Relaxed surfaces of Bi2Ni9S8 (P4/mmm)

Miller indices refer to the conventional cell with roughly a = 7.3 Å, c = 5.5 Å. A slab's termination, or an adsorbate's site, needn't be the most stable one. Unless it was free, the lattice is the bulk crystal's, which may come from another functional.

A (110) slab (8 Bi, 36 Ni and 32 S atoms), relaxed in RPBE:
76
Lattice="10.5326 0 0 0 10.8442 0 0 0 24.526" pbc="T T F"
S 0 0 7.248
S 0 5.422 7.248
S 3.344 2.711 7.857
S 7.188 2.711 7.857
S 3.344 8.133 7.857
S 7.188 8.133 7.857
Ni 1.703 1.295 8.087
Ni 8.829 1.295 8.087
Ni 1.703 4.127 8.087
Ni 8.829 4.127 8.087
Ni 1.703 6.717 8.087
Ni 8.829 6.717 8.087
Ni 1.703 9.549 8.087
Ni 8.829 9.549 8.087
Bi 5.266 0 9.638
Bi 0 2.711 9.642
Ni 5.266 2.711 9.597
Bi 5.266 5.422 9.638
Bi 0 8.133 9.642
Ni 5.266 8.133 9.597
S 2.402 0 9.75
S 8.131 0 9.75
S 2.402 5.422 9.75
S 8.131 5.422 9.75
S 3.574 2.711 11.238
S 6.958 2.711 11.238
S 3.574 8.133 11.238
S 6.958 8.133 11.238
Ni 1.697 1.357 11.389
Ni 8.836 1.357 11.389
Ni 1.697 4.065 11.389
Ni 8.836 4.065 11.389
Ni 1.697 6.779 11.389
Ni 8.836 6.779 11.389
Ni 1.697 9.488 11.389
Ni 8.836 9.488 11.389
S 0 0 12.147
S 0 5.422 12.147
S 5.266 0 12.379
S 5.266 5.422 12.379
Ni 3.569 1.357 13.137
Ni 6.963 1.357 13.137
Ni 3.569 4.065 13.137
Ni 6.963 4.065 13.137
Ni 3.569 6.779 13.137
Ni 6.963 6.779 13.137
Ni 3.569 9.488 13.137
Ni 6.963 9.488 13.137
S 1.692 2.711 13.288
S 8.841 2.711 13.288
S 1.692 8.133 13.288
S 8.841 8.133 13.288
S 2.864 0 14.776
S 7.668 0 14.776
S 2.864 5.422 14.776
S 7.668 5.422 14.776
Bi 0 0 14.888
Ni 0 2.711 14.929
Bi 5.266 2.711 14.884
Bi 0 5.422 14.888
Ni 0 8.133 14.929
Bi 5.266 8.133 14.884
Ni 3.563 1.295 16.439
Ni 6.969 1.295 16.439
Ni 3.563 4.127 16.439
Ni 6.969 4.127 16.439
Ni 3.563 6.717 16.439
Ni 6.969 6.717 16.439
Ni 3.563 9.549 16.439
Ni 6.969 9.549 16.439
S 1.922 2.711 16.669
S 8.611 2.711 16.669
S 1.922 8.133 16.669
S 8.611 8.133 16.669
S 5.266 0 17.278
S 5.266 5.422 17.278

A (110) slab with H added as an adsorbate (8 Bi, 1 H, 36 Ni and 32 S atoms), relaxed in RPBE with the first 52 atoms held:
77
Lattice="10.5326 0 0 0 10.8442 0 0 0 24.526" pbc="T T F"
S 0 0 5.998
S 0 5.422 5.998
S 3.344 2.711 6.607
S 7.188 2.711 6.607
S 3.344 8.133 6.607
S 7.188 8.133 6.607
Ni 1.703 1.295 6.837
Ni 8.829 1.295 6.837
Ni 1.703 4.127 6.837
Ni 8.829 4.127 6.837
Ni 1.703 6.717 6.837
Ni 8.829 6.717 6.837
Ni 1.703 9.549 6.837
Ni 8.829 9.549 6.837
Ni 5.266 2.711 8.347
Ni 5.266 8.133 8.347
Bi 5.266 0 8.388
Bi 0 2.711 8.392
Bi 5.266 5.422 8.388
Bi 0 8.133 8.392
S 2.402 0 8.5
S 8.131 0 8.5
S 2.402 5.422 8.5
S 8.131 5.422 8.5
S 3.574 2.711 9.988
S 6.958 2.711 9.988
S 3.574 8.133 9.988
S 6.958 8.133 9.988
Ni 1.697 1.357 10.139
Ni 8.836 1.357 10.139
Ni 1.697 4.065 10.139
Ni 8.836 4.065 10.139
Ni 1.697 6.779 10.139
Ni 8.836 6.779 10.139
Ni 1.697 9.488 10.139
Ni 8.836 9.488 10.139
S 0 0 10.897
S 0 5.422 10.897
S 5.266 0 11.129
S 5.266 5.422 11.129
Ni 3.569 1.357 11.887
Ni 6.963 1.357 11.887
Ni 3.569 4.065 11.887
Ni 6.963 4.065 11.887
Ni 3.569 6.779 11.887
Ni 6.963 6.779 11.887
Ni 3.569 9.488 11.887
Ni 6.963 9.488 11.887
S 1.692 2.711 12.038
S 8.841 2.711 12.038
S 1.692 8.133 12.038
S 8.841 8.133 12.038
S 7.723 5.428 13.508
S 7.723 10.838 13.508
Bi 0.052 0.027 13.634
S 2.945 0.017 13.598
Bi 5.324 2.711 13.606
Bi 0.052 5.395 13.634
S 2.945 5.405 13.598
Ni 10.251 2.711 13.669
Ni 0.056 8.133 13.667
Bi 5.352 8.133 13.672
Ni 4.065 1.056 15.234
Ni 6.969 1.244 15.181
Ni 6.969 4.178 15.181
Ni 4.065 4.366 15.234
Ni 3.596 6.819 15.205
Ni 7.24 6.812 15.185
Ni 3.596 9.447 15.205
Ni 7.24 9.454 15.185
S 8.626 2.711 15.333
H 1.707 2.711 15.363
S 1.903 8.133 15.439
S 8.96 8.133 15.352
S 2.871 2.711 16.098
S 5.504 5.773 16.068
S 5.504 10.493 16.068

A (110) slab with H added as an adsorbate (8 Bi, 1 H, 36 Ni and 32 S atoms), relaxed in RPBE with the first 52 atoms held:
77
Lattice="10.5326 0 0 0 10.8442 0 0 0 24.526" pbc="T T F"
S 0 0 5.998
S 0 5.422 5.998
S 3.344 2.711 6.607
S 7.188 2.711 6.607
S 3.344 8.133 6.607
S 7.188 8.133 6.607
Ni 1.703 1.295 6.837
Ni 8.829 1.295 6.837
Ni 1.703 4.127 6.837
Ni 8.829 4.127 6.837
Ni 1.703 6.717 6.837
Ni 8.829 6.717 6.837
Ni 1.703 9.549 6.837
Ni 8.829 9.549 6.837
Ni 5.266 2.711 8.347
Ni 5.266 8.133 8.347
Bi 5.266 0 8.388
Bi 0 2.711 8.392
Bi 5.266 5.422 8.388
Bi 0 8.133 8.392
S 2.402 0 8.5
S 8.131 0 8.5
S 2.402 5.422 8.5
S 8.131 5.422 8.5
S 3.574 2.711 9.988
S 6.958 2.711 9.988
S 3.574 8.133 9.988
S 6.958 8.133 9.988
Ni 1.697 1.357 10.139
Ni 8.836 1.357 10.139
Ni 1.697 4.065 10.139
Ni 8.836 4.065 10.139
Ni 1.697 6.779 10.139
Ni 8.836 6.779 10.139
Ni 1.697 9.488 10.139
Ni 8.836 9.488 10.139
S 0 0 10.897
S 0 5.422 10.897
S 5.266 0 11.129
S 5.266 5.422 11.129
Ni 3.569 1.357 11.887
Ni 6.963 1.357 11.887
Ni 3.569 4.065 11.887
Ni 6.963 4.065 11.887
Ni 3.569 6.779 11.887
Ni 6.963 6.779 11.887
Ni 3.569 9.488 11.887
Ni 6.963 9.488 11.887
S 1.692 2.711 12.038
S 8.841 2.711 12.038
S 1.692 8.133 12.038
S 8.841 8.133 12.038
S 2.806 0.007 13.506
S 2.806 5.415 13.506
S 7.587 5.435 13.594
Bi 10.476 5.448 13.635
Bi 5.199 8.133 13.605
S 7.587 10.831 13.594
Bi 10.476 10.818 13.635
Bi 5.181 2.711 13.671
Ni 10.483 2.711 13.666
Ni 0.283 8.133 13.656
Ni 3.299 1.384 15.186
Ni 6.929 1.388 15.206
Ni 3.299 4.038 15.186
Ni 6.929 4.034 15.207
Ni 6.477 6.494 15.224
Ni 3.549 6.671 15.18
Ni 3.549 9.596 15.18
Ni 6.477 9.772 15.225
S 1.894 8.133 15.328
S 1.582 2.711 15.352
S 8.616 2.711 15.445
S 7.779 8.133 16.049
S 5.03 0.325 16.066
S 5.03 5.097 16.066
H 7.251 8.132 17.304

A (110) slab (8 Bi, 36 Ni and 32 S atoms), relaxed in RPBE with the first 52 atoms held:
76
Lattice="10.5326 0 0 0 10.8442 0 0 0 24.526" pbc="T T F"
S 0 0 5.998
S 0 5.422 5.998
S 3.344 2.711 6.607
S 7.188 2.711 6.607
S 3.344 8.133 6.607
S 7.188 8.133 6.607
Ni 1.703 1.295 6.837
Ni 8.829 1.295 6.837
Ni 1.703 4.127 6.837
Ni 8.829 4.127 6.837
Ni 1.703 6.717 6.837
Ni 8.829 6.717 6.837
Ni 1.703 9.549 6.837
Ni 8.829 9.549 6.837
Ni 5.266 2.711 8.347
Ni 5.266 8.133 8.347
Bi 5.266 0 8.388
Bi 0 2.711 8.392
Bi 5.266 5.422 8.388
Bi 0 8.133 8.392
S 2.402 0 8.5
S 8.131 0 8.5
S 2.402 5.422 8.5
S 8.131 5.422 8.5
S 3.574 2.711 9.988
S 6.958 2.711 9.988
S 3.574 8.133 9.988
S 6.958 8.133 9.988
Ni 1.697 1.357 10.139
Ni 8.836 1.357 10.139
Ni 1.697 4.065 10.139
Ni 8.836 4.065 10.139
Ni 1.697 6.779 10.139
Ni 8.836 6.779 10.139
Ni 1.697 9.488 10.139
Ni 8.836 9.488 10.139
S 0 0 10.897
S 0 5.422 10.897
S 5.266 0 11.129
S 5.266 5.422 11.129
Ni 3.569 1.357 11.887
Ni 6.963 1.357 11.887
Ni 3.569 4.065 11.887
Ni 6.963 4.065 11.887
Ni 3.569 6.779 11.887
Ni 6.963 6.779 11.887
Ni 3.569 9.488 11.887
Ni 6.963 9.488 11.887
S 1.692 2.711 12.038
S 8.841 2.711 12.038
S 1.692 8.133 12.038
S 8.841 8.133 12.038
S 7.713 0 13.505
S 7.713 5.422 13.505
Bi 0.044 0.001 13.635
S 2.934 0.001 13.575
Bi 5.304 2.711 13.631
Ni 10.423 2.711 13.635
Bi 0.044 5.421 13.635
S 2.934 5.421 13.575
Bi 5.304 8.133 13.632
Ni 10.433 8.133 13.636
Ni 3.705 1.27 15.245
Ni 7.059 1.308 15.171
Ni 7.059 4.114 15.171
Ni 3.705 4.152 15.245
Ni 3.699 6.696 15.242
Ni 7.063 6.733 15.171
Ni 7.063 9.533 15.171
Ni 3.699 9.57 15.242
S 8.737 2.711 15.333
S 8.742 8.133 15.333
S 2.148 2.711 15.595
S 2.135 8.133 15.585
S 5.422 5.428 16.057
S 5.422 10.838 16.057
